Relaxed structures: C2/m Ni3Sn4(100) on P6/mmm NbB2(0001)

3 cells of Ni3Sn4(100) on 8 of NbB2(0001), with [001] along [1-100]; the film is strained by +3.2% and +2.2% in the plane and −2.2% along its normal. The learned potential PET-MAD placed the film on the substrate, for up to three pairs of terminations. DFT then relaxed up to 6 Å on each side of the interface, with the rest of the substrate held and the rest of the film rigid, and the same atoms of each slab alone.

The interface (64 B, 32 Nb, 18 Ni and 24 Sn atoms), relaxed in r2SCAN+rVV10:
138
Lattice="0 5.3663 0 -12.393 0 0 0 0 38.4" pbc="T T F"
B -10.846 0.89 7.566
B -7.747 0.89 7.566
B -4.649 0.89 7.566
B -1.551 0.89 7.566
B -9.296 1.786 7.566
B -6.197 1.786 7.566
B -3.099 1.786 7.566
B -0.001 1.786 7.566
B -9.296 3.573 7.566
B -6.198 3.573 7.566
B -3.1 3.573 7.566
B -0.002 3.573 7.566
B -10.845 4.469 7.566
B -7.746 4.469 7.566
B -4.648 4.469 7.566
B -1.55 4.469 7.566
Nb -10.845 2.68 9.198
Nb -7.747 2.68 9.198
Nb -4.649 2.68 9.198
Nb -1.55 2.68 9.198
Nb -9.296 5.363 9.198
Nb -6.198 5.363 9.198
Nb -3.1 5.363 9.198
Nb -0.001 5.363 9.198
B -10.845 0.893 10.87
B -7.747 0.893 10.87
B -4.648 0.893 10.87
B -1.55 0.893 10.87
B -9.295 1.787 10.87
B -6.197 1.787 10.87
B -3.099 1.787 10.87
B 0 1.787 10.87
B -9.296 3.576 10.87
B -6.198 3.576 10.87
B -3.099 3.576 10.87
B -0.001 3.576 10.87
B -10.844 4.47 10.87
B -7.746 4.47 10.87
B -4.648 4.47 10.87
B -1.549 4.47 10.87
Nb -9.295 0 12.528
Nb -6.197 0 12.528
Nb -3.098 0 12.528
Nb 0 0 12.528
Nb -10.844 2.683 12.528
Nb -7.746 2.683 12.528
Nb -4.647 2.683 12.528
Nb -1.549 2.683 12.528
B -10.844 0.894 14.188
B -7.746 0.894 14.188
B -4.647 0.894 14.188
B -1.549 0.894 14.188
B -9.295 1.789 14.188
B -6.197 1.789 14.188
B -3.098 1.789 14.188
B 0 1.789 14.188
B -9.295 3.578 14.188
B -6.197 3.578 14.188
B -3.098 3.578 14.188
B 0 3.578 14.188
B -10.844 4.472 14.188
B -7.746 4.472 14.188
B -4.647 4.472 14.188
B -1.549 4.472 14.188
Nb -9.29 0 15.838
Nb -6.197 0.001 15.847
Nb -3.104 0 15.838
Nb -10.842 2.677 15.839
Nb -7.739 2.682 15.832
Nb -4.655 2.682 15.832
Nb -1.552 2.677 15.838
Nb -0.001 5.365 15.835
B -10.848 0.872 17.518
B -7.735 0.905 17.529
B -4.66 0.905 17.529
B -1.547 0.872 17.518
B -9.28 1.779 17.503
B -3.115 1.78 17.502
B -0.001 1.765 17.5
B -9.28 3.577 17.507
B -3.116 3.576 17.506
B -0.001 3.589 17.505
B -10.846 4.472 17.514
B -7.734 4.466 17.534
B -4.66 4.465 17.534
B -1.55 4.472 17.514
B -6.197 1.806 17.553
B -6.197 3.579 17.556
Nb -9.294 0.004 19.041
Nb -3.102 0.004 19.04
Nb -10.849 2.657 18.98
Nb -1.547 2.657 18.979
Nb -6.197 0.028 19.092
Nb -7.778 2.675 19.119
Nb -4.616 2.675 19.124
Nb -0.001 0.005 19.205
Ni -0.006 2.519 20.937
Ni -2.078 1.136 21.146
Ni -10.332 1.138 21.152
Sn -6.208 3.628 21.341
Sn -10.216 3.893 21.396
Sn -2.199 3.885 21.394
Sn -7.894 0.882 21.714
Sn -4.513 0.876 21.724
Sn -0.013 0.539 22.523
Ni -8.206 3.28 22.939
Ni -4.215 3.283 22.938
Ni -0.022 3.294 23.235
Ni -6.213 5.042 23.442
Ni -10.363 4.798 23.761
Ni -2.069 4.809 23.753
Sn -10.216 2.09 24.048
Sn -2.212 2.094 24.054
Sn -6.212 2.178 24.181
Sn -8.227 4.568 25.206
Sn -4.201 4.568 25.207
Sn -0.02 4.503 25.446
Ni -10.346 0.569 26.098
Ni -6.215 0.569 26.098
Ni -2.084 0.569 26.098
Sn -8.28 1.967 26.942
Sn -4.15 1.967 26.942
Sn -0.018 1.967 26.942
Sn -10.347 4.424 28.129
Sn -6.216 4.424 28.129
Sn -2.085 4.424 28.129
Ni -10.345 1.697 28.525
Ni -6.214 1.697 28.525
Ni -2.083 1.697 28.525
Ni -8.284 3.284 29.237
Ni -4.153 3.284 29.237
Ni -0.022 3.284 29.237
Sn -8.283 0.574 30.007
Sn -4.152 0.574 30.007
Sn -0.021 0.574 30.007
Sn -10.347 2.813 30.911
Sn -6.216 2.813 30.911
Sn -2.085 2.813 30.911

The strained slab of C2/m Ni3Sn4(100) alone (18 Ni and 24 Sn atoms), relaxed in r2SCAN+rVV10:
42
Lattice="0 5.3663 0 -12.393 0 0 0 0 23.04" pbc="T T F"
Ni -0.04 2.541 6.497
Sn -10.256 3.938 6.681
Sn -2.213 3.937 6.682
Sn -6.234 3.505 6.802
Ni -10.243 1.461 7.322
Ni -2.226 1.458 7.319
Sn -8.073 0.445 7.811
Sn -4.397 0.445 7.809
Sn -0.038 0.358 7.789
Ni -8.34 3.138 8.461
Ni -4.126 3.137 8.463
Ni -0.033 3.283 8.696
Ni -6.234 4.685 9.275
Ni -10.328 4.799 9.269
Ni -2.137 4.798 9.268
Sn -6.233 2.087 9.725
Sn -10.38 2.122 9.753
Sn -2.083 2.122 9.751
Sn -8.311 4.468 10.865
Sn -4.154 4.467 10.864
Sn -0.036 4.507 10.928
Ni -10.363 0.533 11.704
Ni -6.232 0.533 11.704
Ni -2.101 0.533 11.704
Sn -8.298 1.931 12.548
Sn -4.167 1.931 12.548
Sn -0.036 1.931 12.548
Sn -10.365 4.388 13.735
Sn -6.234 4.388 13.735
Sn -2.103 4.388 13.735
Ni -10.363 1.661 14.13
Ni -6.232 1.661 14.13
Ni -2.101 1.661 14.13
Ni -8.301 3.248 14.843
Ni -4.17 3.248 14.843
Ni -0.039 3.248 14.843
Sn -8.3 0.538 15.612
Sn -4.169 0.538 15.612
Sn -0.038 0.538 15.612
Sn -10.365 2.777 16.517
Sn -6.234 2.777 16.517
Sn -2.103 2.777 16.517

The interface (64 B, 32 Nb, 18 Ni and 24 Sn atoms), relaxed in r2SCAN+rVV10:
138
Lattice="0 5.3663 0 -12.393 0 0 0 0 38.4" pbc="T T F"
B -10.846 0.89 7.446
B -7.747 0.89 7.446
B -4.649 0.89 7.446
B -1.551 0.89 7.446
B -9.296 1.786 7.446
B -6.197 1.786 7.446
B -3.099 1.786 7.446
B -0.001 1.786 7.446
B -9.296 3.573 7.446
B -6.198 3.573 7.446
B -3.1 3.573 7.446
B -0.002 3.573 7.446
B -10.845 4.469 7.446
B -7.746 4.469 7.446
B -4.648 4.469 7.446
B -1.55 4.469 7.446
Nb -10.845 2.68 9.078
Nb -7.747 2.68 9.078
Nb -4.649 2.68 9.078
Nb -1.55 2.68 9.078
Nb -9.296 5.363 9.078
Nb -6.198 5.363 9.078
Nb -3.1 5.363 9.078
Nb -0.001 5.363 9.078
B -10.845 0.893 10.75
B -7.747 0.893 10.75
B -4.648 0.893 10.75
B -1.55 0.893 10.75
B -9.295 1.787 10.75
B -6.197 1.787 10.75
B -3.099 1.787 10.75
B 0 1.787 10.75
B -9.296 3.576 10.75
B -6.198 3.576 10.75
B -3.099 3.576 10.75
B -0.001 3.576 10.75
B -10.844 4.47 10.75
B -7.746 4.47 10.75
B -4.648 4.47 10.75
B -1.549 4.47 10.75
Nb -9.295 0 12.408
Nb -6.197 0 12.408
Nb -3.098 0 12.408
Nb 0 0 12.408
Nb -10.844 2.683 12.408
Nb -7.746 2.683 12.408
Nb -4.647 2.683 12.408
Nb -1.549 2.683 12.408
B -10.844 0.894 14.068
B -7.746 0.894 14.068
B -4.647 0.894 14.068
B -1.549 0.894 14.068
B -9.295 1.789 14.068
B -6.197 1.789 14.068
B -3.098 1.789 14.068
B 0 1.789 14.068
B -9.295 3.578 14.068
B -6.197 3.578 14.068
B -3.098 3.578 14.068
B 0 3.578 14.068
B -10.844 4.472 14.068
B -7.746 4.472 14.068
B -4.647 4.472 14.068
B -1.549 4.472 14.068
Nb -6.192 0.002 15.717
Nb -3.105 0.002 15.715
Nb -10.844 2.682 15.697
Nb -7.743 2.684 15.721
Nb -4.648 2.687 15.719
Nb -1.552 2.684 15.72
Nb -9.296 5.363 15.719
Nb 0 5.363 15.719
B -10.845 0.912 17.391
B -7.746 0.899 17.396
B -4.648 0.898 17.429
B -1.552 0.899 17.395
B -12.383 1.792 17.409
B -9.307 1.791 17.41
B -6.192 1.782 17.416
B -3.104 1.781 17.415
B -12.38 3.554 17.397
B -9.311 3.553 17.398
B -6.192 3.596 17.403
B -3.104 3.598 17.403
B -10.845 4.442 17.378
B -7.742 4.476 17.381
B -4.648 4.505 17.417
B -1.556 4.478 17.381
Nb -7.751 2.715 18.895
Nb -4.647 2.741 18.909
Nb -1.546 2.716 18.892
Nb -12.363 5.327 18.868
Nb -9.329 5.325 18.87
Nb -6.237 5.358 19.031
Nb -3.06 5.359 19.046
Nb -10.847 2.703 19.215
Sn -8.663 1.309 21.15
Sn -0.68 1.294 21.147
Ni -10.861 5.313 21.061
Sn -4.674 1.181 21.159
Ni -4.676 3.937 21.222
Ni -0.651 3.948 21.167
Ni -8.682 3.956 21.174
Ni -6.72 0.152 22.302
Ni -2.628 0.153 22.301
Sn -10.87 3.011 22.431
Sn -6.674 2.978 22.586
Sn -2.669 2.978 22.574
Sn -8.836 5.227 23.817
Sn -0.518 5.228 23.822
Sn -4.674 5.235 23.921
Ni -10.872 1.352 24.522
Ni -6.737 1.354 24.604
Ni -2.615 1.355 24.601
Sn -8.816 2.74 25.396
Sn -4.675 2.747 25.439
Sn -0.535 2.74 25.395
Sn -10.874 5.135 26.574
Sn -6.743 5.135 26.574
Sn -2.612 5.135 26.574
Ni -10.871 2.472 27.076
Ni -6.74 2.472 27.076
Ni -2.609 2.472 27.076
Ni -8.807 3.989 27.799
Ni -4.676 3.989 27.799
Ni -0.545 3.989 27.799
Sn -8.806 1.347 28.32
Sn -4.675 1.347 28.32
Sn -0.544 1.347 28.32
Sn -10.87 3.595 29.55
Sn -6.739 3.595 29.55
Sn -2.608 3.595 29.55
Ni -8.806 5.095 30.15
Ni -4.675 5.095 30.15
Ni -0.544 5.095 30.15
Sn -10.871 0.944 31.001
Sn -6.74 0.944 31.001
Sn -2.609 0.944 31.001

The strained slab of C2/m Ni3Sn4(100) alone (18 Ni and 24 Sn atoms), relaxed in r2SCAN+rVV10:
42
Lattice="0 5.3663 0 -12.393 0 0 0 0 24" pbc="T T F"
Sn -8.817 1.163 7
Sn -4.686 1.163 7
Sn -0.555 1.163 7
Ni -8.817 4.009 7.717
Ni -4.686 4.009 7.717
Ni -0.555 4.009 7.717
Ni -10.883 0.17 8.31
Ni -6.752 0.169 8.31
Ni -2.62 0.17 8.31
Sn -10.882 2.843 8.545
Sn -6.751 2.843 8.545
Sn -2.62 2.843 8.545
Sn -8.817 5.298 9.94
Sn -4.686 5.299 9.94
Sn -0.555 5.298 9.94
Ni -10.883 1.363 10.662
Ni -6.752 1.363 10.662
Ni -2.621 1.363 10.662
Sn -8.818 2.781 11.461
Sn -4.687 2.781 11.461
Sn -0.556 2.781 11.461
Sn -10.886 5.139 12.644
Sn -6.755 5.139 12.644
Sn -2.624 5.139 12.644
Ni -10.884 2.475 13.147
Ni -6.753 2.475 13.147
Ni -2.622 2.475 13.147
Ni -8.82 3.993 13.869
Ni -4.689 3.993 13.869
Ni -0.558 3.993 13.869
Sn -8.818 1.35 14.391
Sn -4.687 1.35 14.391
Sn -0.556 1.35 14.391
Sn -10.883 3.598 15.621
Sn -6.752 3.598 15.621
Sn -2.62 3.598 15.621
Ni -8.819 5.098 16.22
Ni -4.688 5.098 16.22
Ni -0.556 5.098 16.22
Sn -10.884 0.947 17.072
Sn -6.753 0.947 17.072
Sn -2.622 0.947 17.072

The interface (64 B, 32 Nb, 18 Ni and 24 Sn atoms), relaxed in r2SCAN+rVV10:
138
Lattice="0 5.3663 0 -12.393 0 0 0 0 38.4" pbc="T T F"
B -10.846 0.89 7.495
B -7.747 0.89 7.495
B -4.649 0.89 7.495
B -1.551 0.89 7.495
B -9.296 1.786 7.494
B -6.197 1.786 7.494
B -3.099 1.786 7.494
B -0.001 1.786 7.494
B -9.296 3.573 7.495
B -6.198 3.573 7.495
B -3.1 3.573 7.495
B -0.002 3.573 7.495
B -10.845 4.469 7.494
B -7.746 4.469 7.494
B -4.648 4.469 7.494
B -1.55 4.469 7.494
Nb -10.845 2.68 9.127
Nb -7.747 2.68 9.127
Nb -4.649 2.68 9.127
Nb -1.55 2.68 9.127
Nb -9.296 5.363 9.127
Nb -6.198 5.363 9.127
Nb -3.1 5.363 9.127
Nb -0.001 5.363 9.127
B -10.845 0.893 10.798
B -7.747 0.893 10.798
B -4.648 0.893 10.798
B -1.55 0.893 10.798
B -9.295 1.787 10.798
B -6.197 1.787 10.798
B -3.099 1.787 10.798
B 0 1.787 10.798
B -9.296 3.576 10.798
B -6.198 3.576 10.798
B -3.099 3.576 10.798
B -0.001 3.576 10.798
B -10.844 4.47 10.798
B -7.746 4.47 10.798
B -4.648 4.47 10.798
B -1.549 4.47 10.798
Nb -9.295 0 12.457
Nb -6.197 0 12.457
Nb -3.098 0 12.457
Nb 0 0 12.457
Nb -10.844 2.683 12.457
Nb -7.746 2.683 12.457
Nb -4.647 2.683 12.457
Nb -1.549 2.683 12.457
B -10.844 0.894 14.117
B -7.746 0.894 14.117
B -4.647 0.894 14.117
B -1.549 0.894 14.117
B -9.295 1.789 14.117
B -6.197 1.789 14.117
B -3.098 1.789 14.117
B 0 1.789 14.117
B -9.295 3.578 14.117
B -6.197 3.578 14.117
B -3.098 3.578 14.117
B 0 3.578 14.117
B -10.844 4.472 14.117
B -7.746 4.472 14.117
B -4.647 4.472 14.117
B -1.549 4.472 14.117
Nb -9.291 0.003 15.771
Nb -6.198 0.002 15.773
Nb -10.842 2.686 15.759
Nb -7.746 2.686 15.773
Nb -4.65 2.686 15.755
Nb -1.548 2.681 15.762
Nb -3.097 5.362 15.765
Nb -0.002 5.363 15.76
B -10.857 0.899 17.435
B -4.64 0.898 17.429
B -1.548 0.886 17.44
B -3.097 1.78 17.43
B 0.001 1.776 17.438
B -3.099 3.57 17.432
B 0 3.575 17.44
B -10.855 4.47 17.439
B -4.639 4.463 17.433
B -1.546 4.465 17.444
B -7.743 0.913 17.459
B -9.287 1.808 17.452
B -6.202 1.802 17.457
B -9.286 3.582 17.466
B -6.203 3.577 17.468
B -7.743 4.471 17.487
Nb -9.332 0.038 18.942
Nb -6.148 0.027 18.957
Nb -10.838 2.678 18.975
Nb -4.653 2.662 18.978
Nb -1.552 2.676 18.96
Nb -3.079 5.345 18.999
Nb -0.019 5.355 19.04
Nb -7.746 2.668 19.116
Ni -1.982 4.118 21.122
Sn -7.754 0.37 21.202
Ni -9.786 1.875 21.348
Sn -10.793 4.377 21.318
Sn -3.076 1.684 21.361
Ni -5.699 1.83 21.354
Sn -0.024 1.847 21.359
Sn -4.662 4.274 21.367
Sn -7.752 3.175 22.403
Ni -1.571 2.481 23.315
Sn -1.548 5.174 23.424
Sn -5.637 0.465 23.643
Sn -9.881 0.481 23.654
Ni -9.915 3.163 23.818
Ni -5.632 3.148 23.856
Ni -7.765 4.643 24.739
Ni -11.89 4.533 24.893
Ni -3.631 4.513 24.899
Sn -12.072 1.925 25.05
Sn -3.458 1.906 25.047
Sn -7.755 2.04 25.306
Sn -9.829 4.308 26.421
Sn -5.697 4.308 26.421
Sn -1.567 4.308 26.421
Ni -11.894 0.361 27.199
Ni -7.763 0.361 27.199
Ni -3.632 0.361 27.199
Sn -9.831 1.77 27.962
Sn -5.7 1.77 27.962
Sn -1.569 1.77 27.962
Sn -11.895 4.279 29.339
Sn -7.764 4.279 29.339
Sn -3.633 4.279 29.339
Ni -11.897 1.563 29.576
Ni -7.766 1.563 29.576
Ni -3.635 1.563 29.576
Ni -9.831 3.098 30.163
Ni -5.7 3.098 30.163
Ni -1.569 3.098 30.163
Sn -9.832 0.571 30.958
Sn -5.701 0.571 30.958
Sn -1.57 0.571 30.958

The strained slab of C2/m Ni3Sn4(100) alone (18 Ni and 24 Sn atoms), relaxed in r2SCAN+rVV10:
42
Lattice="0 5.3663 0 -12.393 0 0 0 0 24" pbc="T T F"
Sn -11.885 0.771 6.976
Sn -7.755 0.771 6.976
Sn -3.623 0.771 6.976
Ni -9.82 2.012 7.789
Ni -5.689 2.012 7.789
Ni -1.558 2.012 7.789
Sn -11.885 3.546 8.381
Sn -7.754 3.546 8.381
Sn -3.623 3.546 8.381
Sn -9.82 0.407 9.639
Sn -5.689 0.407 9.639
Sn -1.558 0.407 9.639
Ni -9.82 3.148 10.075
Ni -5.689 3.148 10.075
Ni -1.558 3.148 10.075
Ni -11.885 4.639 10.878
Ni -7.754 4.639 10.878
Ni -3.623 4.639 10.878
Sn -11.885 2.007 11.335
Sn -7.754 2.007 11.335
Sn -3.623 2.007 11.335
Sn -9.819 4.346 12.537
Sn -5.688 4.346 12.537
Sn -1.557 4.346 12.537
Ni -11.885 0.399 13.315
Ni -7.754 0.399 13.315
Ni -3.623 0.399 13.315
Sn -9.822 1.808 14.078
Sn -5.691 1.808 14.078
Sn -1.56 1.808 14.078
Sn -11.886 4.317 15.455
Sn -7.755 4.317 15.455
Sn -3.624 4.317 15.455
Ni -11.888 1.601 15.692
Ni -7.757 1.601 15.692
Ni -3.626 1.601 15.692
Ni -9.822 3.136 16.279
Ni -5.691 3.136 16.279
Ni -1.56 3.136 16.279
Sn -9.823 0.609 17.074
Sn -5.692 0.609 17.074
Sn -1.561 0.609 17.074
